Relaxed structures: I4/m Nb5Te4(110) on Im-3m W(100)

4 cells of Nb5Te4(110) on 10 of W(100), with [001] along [02-1]; the film is strained by −3.4% and −4.2% in the plane and +3.2% along its normal. The learned potential PET-MAD placed the film on the substrate, for up to three pairs of terminations. DFT then relaxed up to 6 Å on each side of the interface, with the rest of the substrate held and the rest of the film rigid, and the same atoms of each slab alone.

The interface (40 Nb, 32 Te and 80 W atoms), relaxed in r2SCAN+rVV10:
152
Lattice="3.1589 6.3177 0 -12.6354 6.3177 0 0 0 40.32" pbc="T T F"
W -1.573 1.579 7.14
W -7.891 4.738 7.14
W -4.732 4.738 7.14
W -1.573 4.738 7.14
W 1.586 4.738 7.14
W -11.05 7.897 7.14
W -7.891 7.897 7.14
W -4.732 7.897 7.14
W -1.573 7.897 7.14
W -7.891 11.056 7.14
W -6.315 3.159 8.535
W -3.156 3.159 8.535
W 0.002 3.159 8.535
W -12.633 6.318 8.535
W -9.474 6.318 8.535
W -6.315 6.318 8.535
W -3.156 6.318 8.535
W 0.002 6.318 8.535
W -9.474 9.477 8.535
W -6.315 9.477 8.535
W -1.579 1.58 10.186
W -7.897 4.738 10.186
W -4.738 4.738 10.186
W -1.579 4.738 10.186
W 1.58 4.738 10.186
W -11.056 7.897 10.186
W -7.897 7.897 10.186
W -4.738 7.897 10.186
W -1.579 7.897 10.186
W -7.897 11.056 10.186
W 0 0 11.729
W -6.318 3.159 11.729
W -3.159 3.159 11.729
W 0 3.159 11.729
W -9.476 6.318 11.729
W -6.318 6.318 11.729
W -3.159 6.318 11.729
W 0 6.318 11.729
W -9.476 9.477 11.729
W -6.318 9.477 11.729
W -1.581 1.578 13.339
W -7.901 4.74 13.318
W -4.734 4.746 13.329
W -1.574 4.744 13.334
W 1.575 4.734 13.331
W -11.064 7.892 13.331
W -7.898 7.896 13.324
W -4.739 7.902 13.331
W -1.574 7.906 13.331
W -7.901 11.054 13.325
W -6.32 3.171 14.893
W -3.156 3.175 14.874
W -0.004 3.157 14.896
W -9.489 6.303 14.864
W -6.311 6.324 14.872
W -3.152 6.337 14.889
W -0.004 6.33 14.868
W 3.141 6.308 14.908
W -9.498 9.463 14.883
W -6.318 9.473 14.859
W -1.561 1.606 16.539
W -7.898 4.747 16.46
W 1.552 4.723 16.504
W -4.735 4.783 16.491
W -1.559 4.758 16.514
W -11.086 7.847 16.511
W -7.88 7.892 16.46
W -4.743 7.915 16.525
W -1.569 7.942 16.504
W -7.923 11.018 16.48
W -3.22 3.274 17.919
W -9.474 6.296 17.927
W 0.01 6.34 17.878
W -6.343 6.261 17.99
W -3.109 6.423 18.049
W -9.561 9.359 18.01
W -6.344 9.477 17.955
W 0.142 3.039 18.072
W -6.354 3.274 18.05
W -9.477 12.47 18.12
Te -7.935 7.778 19.773
Nb -10.874 7.399 19.964
Te -1.139 6.094 20.247
Te -6.591 11.076 20.227
Nb -2.106 8.662 20.329
Te -2.515 2.952 20.383
Nb -3.83 5.415 20.43
Nb -9.21 10.295 20.408
Te -6.446 4.848 20.645
Te 2.385 6.487 20.876
Te 0.74 3.392 20.986
Te -4.709 7.981 21.01
Nb -8.43 6.078 22.25
Nb -7.011 9.03 22.211
Nb -1.38 4.436 22.404
Nb 0.19 7.445 22.361
Nb -9.725 8.557 22.743
Nb -8.144 11.74 22.698
Nb -4.221 3.792 22.768
Nb -2.616 6.951 22.825
Nb 0.154 1.629 23.172
Nb 1.743 4.837 23.198
Nb -5.445 6.313 23.166
Nb -3.757 9.563 23.16
Te -5.999 10.641 24.307
Te -2.024 2.705 24.466
Te -7.552 7.478 24.469
Te -0.425 5.876 24.557
Nb -3.033 5.203 25.115
Nb -10.14 6.783 25.115
Nb -1.453 8.362 25.115
Nb -8.561 9.941 25.115
Te 1.36 3.011 25.362
Te -5.747 4.591 25.362
Te 2.939 6.17 25.362
Te -4.168 7.749 25.362
Te -1.865 4.654 27.583
Te -8.972 6.233 27.583
Te -0.285 7.813 27.583
Te -7.393 9.392 27.583
Nb -4.578 4.046 27.828
Nb -2.998 7.205 27.828
Nb -10.106 8.785 27.828
Nb -8.526 11.943 27.828
Te -0.02 1.76 28.617
Te 1.559 4.919 28.617
Te -5.548 6.498 28.617
Te -3.969 9.657 28.617
Nb -2.232 2.868 29.76
Nb -0.653 6.027 29.76
Nb -7.76 7.607 29.76
Nb -6.181 10.765 29.76
Nb -3.37 5.418 30.077
Nb -10.478 6.997 30.077
Nb -1.791 8.576 30.077
Nb -8.898 10.156 30.077
Nb 0.961 3.246 30.92
Nb -6.146 4.825 30.92
Nb 2.541 6.405 30.92
Nb -4.567 7.984 30.92
Te -1.376 4.41 32.015
Te -8.483 5.989 32.015
Te 0.203 7.569 32.015
Te -6.904 9.148 32.015
Nb -4.098 3.8 32.274
Nb -2.519 6.959 32.274
Nb -9.626 8.539 32.274
Nb -8.047 11.697 32.274
Te 0.462 1.52 33.271
Te 2.041 4.679 33.271
Te -5.066 6.258 33.271
Te -3.487 9.417 33.271

The strained slab of I4/m Nb5Te4(110) alone (40 Nb and 32 Te atoms), relaxed in r2SCAN+rVV10:
72
Lattice="3.1589 6.3177 0 -12.6354 6.3177 0 0 0 26.88" pbc="T T F"
Te -2.663 3.061 6.57
Te -1.081 6.218 6.58
Te -8.191 7.8 6.571
Te -6.608 10.956 6.58
Nb -3.592 5.503 7.571
Nb -10.702 7.076 7.571
Nb -2.016 8.657 7.57
Nb -9.12 10.243 7.571
Te 0.748 3.329 7.907
Te -6.359 4.911 7.907
Te 2.326 6.49 7.908
Te -4.781 8.069 7.908
Nb -1.63 4.502 8.951
Nb -8.724 6.107 8.951
Nb -0.039 7.687 8.953
Nb -7.158 9.242 8.953
Nb -4.322 3.89 9.788
Nb -2.744 7.051 9.787
Nb -9.85 8.629 9.788
Nb -8.273 11.787 9.787
Nb 0.103 1.678 10.145
Nb 1.685 4.836 10.146
Nb -5.425 6.417 10.145
Nb -3.844 9.574 10.146
Te -0.554 5.954 11.238
Te -6.082 10.693 11.238
Te -2.13 2.794 11.252
Te -7.659 7.532 11.251
Nb -3.072 5.237 12.089
Nb -10.18 6.817 12.089
Nb -1.493 8.396 12.089
Nb -8.6 9.975 12.089
Te 1.32 3.045 12.337
Te -5.787 4.625 12.337
Te 2.9 6.204 12.337
Te -4.208 7.783 12.337
Te -1.904 4.688 14.558
Te -9.012 6.267 14.558
Te -0.325 7.847 14.558
Te -7.432 9.426 14.558
Nb -4.617 4.08 14.803
Nb -3.038 7.239 14.803
Nb -10.145 8.819 14.803
Nb -8.566 11.977 14.803
Te -0.06 1.794 15.592
Te 1.52 4.953 15.592
Te -5.588 6.532 15.592
Te -4.008 9.691 15.592
Nb -2.272 2.902 16.735
Nb -0.692 6.061 16.735
Nb -7.8 7.641 16.735
Nb -6.22 10.799 16.735
Nb -3.41 5.452 17.052
Nb -10.518 7.031 17.052
Nb -1.831 8.611 17.052
Nb -8.938 10.19 17.052
Nb 0.922 3.28 17.895
Nb -6.186 4.859 17.895
Nb 2.501 6.439 17.895
Nb -4.606 8.018 17.895
Te -1.416 4.444 18.99
Te -8.523 6.023 18.99
Te 0.164 7.603 18.99
Te -6.944 9.182 18.99
Nb -4.138 3.834 19.249
Nb -2.558 6.993 19.249
Nb -9.666 8.573 19.249
Nb -8.086 11.731 19.249
Te 0.422 1.554 20.246
Te 2.002 4.713 20.246
Te -5.106 6.292 20.246
Te -3.526 9.451 20.246
